Relaxed crystal structures

TiRuP2 (P21/m), relaxed in r2SCAN+rVV10:
{"group": "P2_1/m", "cell": {"a": 5.683, "b": 3.488, "c": 5.868, "beta": 89.25}, "sites": [["Ru", "2e", -0.0069, 0.25, 0.2049], ["Ti", "2e", 0.5053, 0.25, 0.2775], ["P", "2e", 0.1904, 0.25, 0.577], ["P", "2e", 0.7362, 0.25, 0.8966]]}

Ti2RuBeP2 (P-4m2), relaxed in r2SCAN+rVV10:
{"group": "P-4m2", "cell": {"a": 3.41, "c": 6.575}, "sites": [["Ru", "1a", 0, 0, 0], ["Be", "1b", 0.5, 0.5, 0], ["P", "2g", 0, 0.5, 0.2549], ["Ti", "2g", 0, 0.5, 0.6379]]}

V2RuBeP2 (P-4m2), relaxed in r2SCAN+rVV10:
{"group": "P-4m2", "cell": {"a": 3.323, "c": 6.407}, "sites": [["Ru", "1a", 0, 0, 0], ["Be", "1b", 0.5, 0.5, 0], ["P", "2g", 0, 0.5, 0.2599], ["V", "2g", 0, 0.5, 0.6308]]}

KRu4P4 (Cmmm), no spin, relaxed in r2SCAN+rVV10:
{"group": "Cmmm", "cell": {"a": 5.666, "b": 12.062, "c": 5.665}, "sites": [["K", "2a", 0, 0, 0], ["Ru", "8m", 0.25, 0.25, 0.2503], ["P", "4i", 0, 0.3405, 0], ["P", "4j", 0, 0.1592, 0.5]]}

Ti2RuBeP2 (Pmc21), relaxed in r2SCAN+rVV10:
{"group": "Pmc2_1", "cell": {"a": 3.477, "b": 7.308, "c": 6.016}, "sites": [["Ru", "2a", 0, 0.7978, 0.135], ["Be", "2b", 0.5, 0.691, 0.881], ["Ti", "2a", 0, 0.4118, 0.0603], ["Ti", "2b", 0.5, 0.0852, 0.9765], ["P", "2a", 0, 0.8901, 0.7677], ["P", "2b", 0.5, 0.6027, 0.2618]]}

K2Ru3BeP4 (C222), relaxed in r2SCAN+rVV10:
{"group": "C222", "cell": {"a": 5.487, "b": 12.919, "c": 5.488}, "sites": [["Be", "2a", 0, 0, 0], ["Ru", "2b", 0, 0.5, 0], ["Ru", "2c", 0.5, 0, 0.5], ["Ru", "2d", 0, 0, 0.5], ["P", "8l", 0.2526, 0.0956, 0.2528], ["K", "4k", 0.25, 0.25, 0.7525]]}

TiRuP (Pnma), relaxed in r2SCAN+rVV10:
{"group": "Pnma", "cell": {"a": 6.151, "b": 3.746, "c": 7.082}, "sites": [["Ti", "4c", 0.0255, 0.25, 0.6783], ["Ru", "4c", 0.1548, 0.25, 0.0599], ["P", "4c", 0.7698, 0.25, 0.1255]]}

Ti2RuCuP2 (P-4m2), relaxed in r2SCAN+rVV10:
{"group": "P-4m2", "cell": {"a": 3.588, "c": 6.27}, "sites": [["Ru", "1a", 0, 0, 0], ["Cu", "1b", 0.5, 0.5, 0], ["P", "2g", 0, 0.5, 0.2608], ["Ti", "2g", 0, 0.5, 0.6522]]}
